Relaxed structures from a DFT study of an O vacancy near the interface of amorphous Al2O3 on amorphous In3GaZn2O8

They can include metastable forms and reference structures, such as a clean host or a free molecule. Learned potentials proposed many of the starting structures, and made any amorphous part.

A reaction's end (Al52Ga10H2In30O157Zn20), relaxed in HSE06:
271
Lattice="11 0 0 0 11 0 0 0 26.1985" pbc="T T T"
O 7.544 9.485 0.226
O 0.335 10.073 0.197
In 8.238 3.552 0.383
In 2.574 3.769 0.631
O 5.529 7.194 0.587
Zn 6.96 0.242 0.826
Zn 3.608 0.353 0.775
O 9.239 5.198 1.004
Ga 5.729 5.311 1.027
O 5.988 3.214 1.121
In 3.47 7.485 1.094
O 1.32 7.724 1.134
In 9.386 9.117 1.061
O 3.857 5.242 1.394
In 0.095 6.034 1.407
Zn 0.043 2.469 1.599
O 9.175 2.292 1.704
O 3.254 9.687 1.743
O 3.274 2.064 1.897
Zn 1.32 9.731 1.947
O 1.037 4.022 2.265
O 5.831 0.162 2.412
O 9.429 7.523 2.384
O 0.837 0.841 2.547
O 8.816 10.544 2.538
In 5.335 2.156 2.749
O 6.507 5.686 2.728
Zn 8.441 5.766 2.692
O 3.899 7.273 3.155
Ga 10.293 0.138 3.449
Zn 4.08 5.186 3.401
Ga 2.314 1.587 3.459
Zn 8.839 2.739 3.534
O 0.525 6.54 3.606
O 0.2 9.482 3.597
In 4.212 9.469 3.592
O 7.128 1.991 3.942
O 9.399 4.527 3.994
O 4.685 3.519 4.147
Ga 10.139 7.767 4.101
O 6.095 8.967 4.162
In 7.205 10.738 4.15
O 3.466 0.375 4.268
In 0.601 4.472 4.303
Zn 2.276 7.127 4.279
In 6.365 6.938 4.544
O 9.99 1.489 4.606
O 2.626 5.297 4.821
O 1.722 2.616 4.873
O 8.47 7.17 4.969
O 2.882 8.728 5.212
Zn 1.119 9.518 5.354
In 6.241 2.917 5.596
O 8.718 10.201 5.609
O 6.768 5.033 5.652
O 10.746 8.158 5.867
O 6.254 0.541 5.973
Zn 4.241 0.566 6.027
In 8.88 5.035 6.01
In 3.052 3.94 6.231
O 0.03 4.899 6.266
O 5.144 7.035 6.261
In 9.087 1.08 6.471
Zn 1.105 1.619 6.496
O 4.443 2.447 6.602
O 8.065 3.007 6.702
O 1.094 10.686 6.835
In 8.786 8.459 6.852
Zn 0.278 6.621 7.033
In 3.804 8.288 7.122
Zn 5.796 5.541 7.284
O 10.547 2.03 7.492
O 9.233 6.473 7.58
O 4.219 10.352 7.587
O 2.052 2.877 7.743
O 1.673 7.776 7.821
In 6.327 10.837 8.002
O 4.12 4.768 8.067
O 7.113 8.845 8.065
Ga 0.829 9.476 8.172
O 8.249 0.669 8.365
In 3.925 2.585 8.703
In 7.701 2.833 8.784
O 10.122 9.105 8.793
O 5.859 1.772 8.921
O 6.782 4.873 8.901
In 0.314 3.002 9.089
Zn 8.559 5.738 9.22
O 4.109 8.056 9.202
O 9.414 3.982 9.62
Zn 2.274 7.41 9.763
O 1.667 9.737 9.789
In 3.733 10.147 9.781
O 3.094 1.18 10.034
In 4.842 5.284 10.013
In 6.772 8.403 10.071
In 9.089 0.103 10.203
O 5.768 10.259 10.222
O 10.657 1.38 10.399
O 1.679 3.745 10.441
Ga 10.282 8.127 10.427
O 8.617 7.241 10.499
O 0.581 6.852 10.647
Zn 1.27 0.399 10.738
O 4.531 3.342 10.699
O 7.863 1.936 10.847
H 8.006 9.881 10.827
Zn 5.891 1.879 10.96
O 3.236 6.235 11.096
O 6.046 6.646 11.068
Ga 2.887 2.704 11.514
In 9.139 3.295 11.63
O 10.317 9.533 11.656
In 1.438 5.268 11.907
O 3.613 9.492 11.959
Zn 7.857 6.522 12.216
In 4.472 7.511 12.231
O 1.977 1.267 12.325
Zn 5.452 10.372 12.342
O 10.816 3.687 12.592
O 5.358 1.208 12.681
O 7.986 4.673 12.726
O 6.2 8.656 12.707
O 2.848 3.974 12.893
Ga 10.035 8.952 13.357
O 8.669 7.702 13.551
H 10.271 1.164 13.65
In 2.507 9.39 13.698
Ga 0.911 1.394 13.752
O 0.687 8.342 13.898
O 0.764 5.633 13.959
O 3.484 7.49 13.992
Ga 6.078 1.732 14.274
O 5.764 3.633 14.289
Al 7.511 4.096 14.331
Al 10.969 4.124 14.268
O 7.905 2.299 14.394
Zn 3.951 4.261 14.356
In 7.112 8.689 14.582
O 1.467 10.906 14.643
O 6.503 10.677 14.76
O 0.982 2.828 14.867
O 9.509 9.952 14.874
Al 0.754 6.998 15.004
O 9.537 4.367 15.29
In 9.227 1.018 15.402
O 7.322 5.563 15.419
Al 3.704 7.562 15.825
O 3.141 9.303 15.767
O 4.127 5.695 15.865
O 10.217 7.193 15.912
O 5.689 7.652 15.924
Al 8.975 5.926 16.041
O 5.371 1.557 16.064
O 1.989 6.782 16.19
O 3.081 3.469 16.331
Al 9.817 8.921 16.327
Al 1.916 10.453 16.33
Al 5.813 5.825 16.419
Al 6.245 0.071 16.454
Al 1.31 2.604 16.642
O 8.109 8.483 16.606
Al 2.481 5.137 16.715
O 10.46 2.015 16.806
O 7.936 0.354 16.934
O 2.129 1.081 16.927
Al 4.607 2.841 17.026
O 0.341 9.671 16.963
O 0.715 4.31 17.061
Al 9.833 3.616 17.337
O 5.756 4.18 17.303
O 5.543 9.793 17.415
Al 6.591 8.243 17.494
O 8.932 5.188 17.65
O 8.083 2.893 17.808
O 3.898 7.686 17.869
O 6.666 6.41 17.972
Al 7.299 4.449 18.15
O 2.634 10.203 18.245
Al 4.123 9.341 18.342
Al 7.957 1.272 18.432
O 4.218 2.022 18.515
O 2.599 5.281 18.469
Al 0.868 9.608 18.701
Al 2.572 1.095 18.752
O 1.473 2.575 18.767
Al 2.733 6.942 18.964
Al 1.125 4.381 19.075
O 6.479 0.627 19.17
O 10.248 3.509 19.164
O 1.353 7.985 19.173
O 6.85 8.544 19.255
O 10.185 9.109 19.301
O 9.357 0.918 19.434
O 0.829 0.224 19.539
Al 10.918 1.867 19.51
O 0.075 5.77 19.459
Al 7.231 6.819 19.711
O 7.506 4.745 19.897
Al 9.458 5.053 19.917
Al 10.68 7.447 19.919
Al 5.077 1.546 20.011
O 8.943 6.82 20.031
O 4.546 9.357 20.139
Al 6.383 9.994 20.296
Al 9.489 10.366 20.281
O 3.348 0.871 20.444
O 3.445 6.791 20.567
O 1.85 4.324 20.901
O 5.942 6.406 20.877
O 5.917 2.843 20.99
O 7.975 10.229 21.07
O 0.472 1.921 21.249
Al 6.141 4.65 21.327
Al 4.838 7.776 21.308
O 5.577 0.37 21.393
Al 0.971 0.212 21.454
O 2.06 9.823 21.539
Al 3.788 10.454 21.5
O 9.836 4.657 21.615
O 0.142 7.449 21.633
Al 2.945 5.509 21.651
O 10.424 10.438 21.741
O 6.176 8.804 21.966
Al 1.371 3.117 22.086
O 4.363 4.587 22.215
Al 6.514 1.686 22.318
Al 1.686 8.17 22.389
Al 0.1 5.773 22.511
O 3.622 8.32 22.573
O 8.167 2.312 22.695
Al 7.548 9.604 22.66
O 7.176 4.87 22.835
O 1.882 6.323 22.799
O 2.751 2.435 23.016
Al 8.817 4.122 22.964
O 0.624 4.065 23.323
O 3.968 10.933 23.295
O 1.012 0.435 23.427
Al 10.447 10.025 23.432
Al 4.141 3.406 23.513
O 8.972 8.93 23.468
O 7.017 0.105 23.561
O 5.574 2.384 23.693
O 9.8 5.907 23.752
Al 2.641 0.876 23.878
O 0.73 8.823 23.858
O 4.99 6.474 24.044
Al 6.529 5.791 24.222
Al 4.118 7.933 24.206
Al 8.55 1.543 24.267
Al 5.4 10.826 24.343
Al 9.227 7.401 24.402
O 9.828 0.347 24.562
O 9.333 3.38 24.596
O 7.528 7.147 24.82
O 5.357 9.123 24.803
Al 0.063 3.853 24.955
O 4.002 3.4 25.293
O 2.792 8.059 25.341
Al 0.525 0.614 25.357
O 2.337 0.622 25.552
O 7.452 1.807 25.646
Al 5.669 2.576 25.588
O 6.582 4.663 25.581
Al 0.991 8.417 25.617
O 5.176 0.77 25.83
O 0.445 2.336 25.846
O 10.233 7.789 25.787
Al 6.515 8.232 25.804
O 1.007 4.946 25.963

A reaction's end (Al52Ga10In30O157Zn20), relaxed in HSE06:
269
Lattice="11 0 0 0 11 0 0 0 26.1985" pbc="T T T"
O 7.549 9.47 0.237
O 0.345 10.068 0.208
In 8.264 3.531 0.376
In 2.585 3.749 0.645
O 5.545 7.183 0.617
Zn 6.945 0.226 0.808
Zn 3.611 0.33 0.766
O 9.245 5.176 1.035
Ga 5.744 5.295 1.045
O 5.993 3.198 1.129
In 3.478 7.465 1.105
O 1.326 7.715 1.145
In 9.395 9.108 1.067
O 3.869 5.222 1.413
In 0.1 6.023 1.405
Zn 0.06 2.427 1.607
O 9.19 2.266 1.704
O 3.269 9.672 1.754
O 3.291 2.032 1.908
Zn 1.332 9.717 1.959
O 1.056 3.978 2.277
O 5.85 0.127 2.42
O 9.454 7.504 2.387
O 0.858 0.804 2.571
O 8.842 10.513 2.563
In 5.353 2.125 2.749
Zn 8.452 5.747 2.72
O 6.516 5.665 2.756
O 3.909 7.257 3.169
Zn 4.094 5.154 3.418
Ga 10.313 0.103 3.482
Ga 2.337 1.556 3.474
Zn 8.858 2.711 3.531
O 0.553 6.505 3.606
In 4.228 9.444 3.599
O 0.229 9.452 3.629
O 7.146 1.962 3.946
O 9.417 4.495 4.019
Ga 10.181 7.738 4.095
In 7.225 10.708 4.144
O 4.704 3.482 4.156
O 6.102 8.941 4.213
O 3.491 0.347 4.291
In 0.622 4.44 4.306
Zn 2.299 7.092 4.299
O 10.018 1.476 4.615
In 6.373 6.905 4.579
O 2.647 5.257 4.841
O 1.74 2.581 4.892
O 8.499 7.137 4.965
O 2.887 8.705 5.231
Zn 1.131 9.497 5.399
In 6.251 2.897 5.592
O 8.767 10.186 5.588
O 6.799 5.011 5.682
O 10.783 8.108 5.878
Zn 4.276 0.538 6.046
O 6.295 0.516 5.986
In 8.915 4.99 6.034
In 3.036 3.89 6.263
O 0.076 4.875 6.281
O 5.101 6.953 6.271
In 9.094 1.057 6.47
Zn 1.086 1.593 6.505
O 4.466 2.419 6.627
O 8.053 2.955 6.722
In 8.82 8.412 6.793
O 1.095 10.666 6.887
Zn 0.317 6.593 7.062
In 3.822 8.278 7.12
Zn 5.768 5.467 7.303
O 10.524 2.082 7.462
O 9.277 6.433 7.607
O 4.25 10.32 7.612
O 2.063 2.787 7.776
O 1.708 7.781 7.874
O 7.102 8.754 7.899
In 6.377 10.766 7.985
O 4.075 4.712 8.084
Ga 0.864 9.488 8.25
O 8.289 0.586 8.396
In 3.926 2.49 8.725
In 7.688 2.784 8.798
O 10.11 9.156 8.793
O 6.745 4.796 8.895
O 5.88 1.699 8.951
In 0.309 2.97 9.11
Zn 8.514 5.648 9.2
O 4.292 8.044 9.197
O 9.361 3.899 9.657
Zn 2.15 7.519 9.833
In 6.453 8.124 9.765
O 1.771 9.627 9.866
In 3.912 10.098 9.882
In 4.655 5.189 10.047
O 3.2 1.045 10.058
In 9.183 0.104 10.188
O 6.043 10.144 10.169
O 10.826 1.26 10.281
Ga 10.05 8.07 10.34
O 1.694 3.76 10.423
O 8.386 7.239 10.368
O 0.395 6.889 10.635
O 4.489 3.243 10.726
Zn 1.443 0.391 10.75
Zn 5.883 1.677 10.942
O 7.926 1.762 10.891
O 5.878 6.513 11.038
O 3.088 6.329 11.05
O 9.781 9.534 11.531
Ga 2.84 2.767 11.616
In 9.001 3.298 11.707
In 1.323 5.309 11.86
O 3.764 9.509 12.024
Zn 7.668 6.619 12.169
In 4.434 7.447 12.284
O 1.895 1.347 12.373
O 10.759 3.777 12.495
O 7.847 4.737 12.629
O 5.381 1.152 12.695
O 6.254 8.402 12.762
Zn 5.583 10.25 12.779
O 2.865 4.14 12.851
Ga 9.951 8.93 13.306
O 8.73 7.561 13.519
O 0.666 8.382 13.722
In 2.519 9.449 13.697
Ga 0.649 1.36 13.753
O 0.753 5.669 13.915
O 3.409 7.509 14.013
Ga 5.999 1.986 14.186
Al 10.939 4.159 14.193
O 7.826 2.407 14.267
O 5.712 3.824 14.279
Al 7.534 4.227 14.297
Zn 3.86 4.381 14.398
In 7.193 8.497 14.64
O 1.483 10.941 14.623
O 6.384 10.421 14.664
O 0.984 2.894 14.792
O 9.419 9.857 14.822
Al 0.763 7.064 14.914
In 9.328 1.093 15.145
O 9.438 4.459 15.076
O 7.303 5.686 15.393
O 3.137 9.344 15.769
O 5.351 1.561 15.924
O 4.093 5.751 15.91
O 10.242 7.232 15.86
Al 3.674 7.599 15.858
Al 8.997 5.96 15.978
O 5.662 7.667 15.971
O 1.947 6.827 16.163
Al 6.234 0.047 16.285
O 3.075 3.517 16.294
Al 9.815 8.94 16.315
Al 1.908 10.507 16.316
Al 5.797 5.848 16.423
Al 1.264 2.642 16.559
O 7.915 0.44 16.732
Al 2.428 5.178 16.72
O 8.129 8.447 16.663
O 10.465 2.074 16.812
O 2.111 1.142 16.91
Al 4.612 2.851 16.946
O 0.336 9.705 16.942
O 0.704 4.339 17.063
O 5.78 4.178 17.244
Al 9.818 3.599 17.426
O 5.562 9.845 17.4
Al 6.577 8.262 17.511
O 8.934 5.184 17.569
O 8.085 2.91 17.84
O 3.879 7.741 17.875
O 6.65 6.404 17.993
Al 7.303 4.475 18.134
O 2.631 10.256 18.223
Al 7.976 1.24 18.307
Al 4.129 9.402 18.321
O 4.262 2.028 18.443
O 2.585 5.321 18.47
Al 2.591 1.15 18.718
Al 0.865 9.632 18.68
O 1.484 2.602 18.813
Al 2.736 6.977 18.974
O 6.528 0.629 19.149
Al 1.131 4.397 19.092
O 10.245 3.526 19.212
O 1.356 8.018 19.18
O 6.84 8.551 19.264
O 10.183 9.115 19.283
O 9.364 0.901 19.357
Al 10.925 1.869 19.503
O 0.069 5.785 19.469
O 0.825 0.226 19.552
Al 7.235 6.825 19.716
O 7.521 4.775 19.891
Al 10.686 7.466 19.924
Al 5.125 1.571 19.952
Al 9.463 5.071 19.966
O 8.947 6.837 20.051
O 4.552 9.394 20.13
Al 6.401 10.026 20.276
Al 9.498 10.38 20.258
O 3.392 0.917 20.394
O 3.451 6.809 20.57
O 1.852 4.346 20.916
O 5.948 6.427 20.895
O 5.926 2.875 20.967
O 7.99 10.232 21.063
O 0.463 1.924 21.259
Al 6.147 4.672 21.332
Al 4.839 7.807 21.303
O 5.602 0.406 21.373
Al 0.964 0.215 21.452
Al 3.814 10.521 21.465
O 9.846 4.664 21.648
O 0.165 7.46 21.637
O 2.097 9.861 21.555
Al 2.953 5.527 21.663
O 10.425 10.429 21.734
O 6.168 8.835 21.974
Al 1.374 3.121 22.085
O 4.369 4.599 22.227
Al 6.513 1.725 22.293
Al 1.709 8.182 22.396
Al 0.117 5.782 22.533
O 3.625 8.294 22.59
Al 7.563 9.605 22.648
O 8.17 2.313 22.698
O 7.185 4.871 22.845
O 1.891 6.33 22.819
O 2.758 2.426 23.008
Al 8.825 4.113 22.985
O 0.644 4.064 23.337
O 3.993 10.944 23.276
O 1.008 0.435 23.433
Al 10.453 10.016 23.425
Al 4.139 3.407 23.515
O 8.977 8.921 23.464
O 7.044 0.104 23.572
O 5.584 2.394 23.687
O 9.82 5.913 23.772
Al 2.647 0.863 23.867
O 0.743 8.828 23.866
O 4.995 6.459 24.098
Al 6.539 5.778 24.24
Al 4.122 7.92 24.219
Al 8.516 1.484 24.252
Al 5.414 10.816 24.334
Al 9.232 7.402 24.41
O 9.826 0.328 24.563
O 9.344 3.377 24.608
O 7.537 7.136 24.835
O 5.361 9.117 24.814
Al 0.077 3.835 24.962
Al 0.531 0.6 25.349
O 4.005 3.388 25.297
O 2.8 8.053 25.358
O 2.349 0.598 25.541
O 7.454 1.795 25.649
Al 5.678 2.576 25.589
O 6.595 4.644 25.595
Al 1 8.416 25.626
O 5.184 0.761 25.825
O 10.242 7.788 25.794
Al 6.517 8.218 25.814
O 0.462 2.318 25.853
O 1.015 4.928 25.981
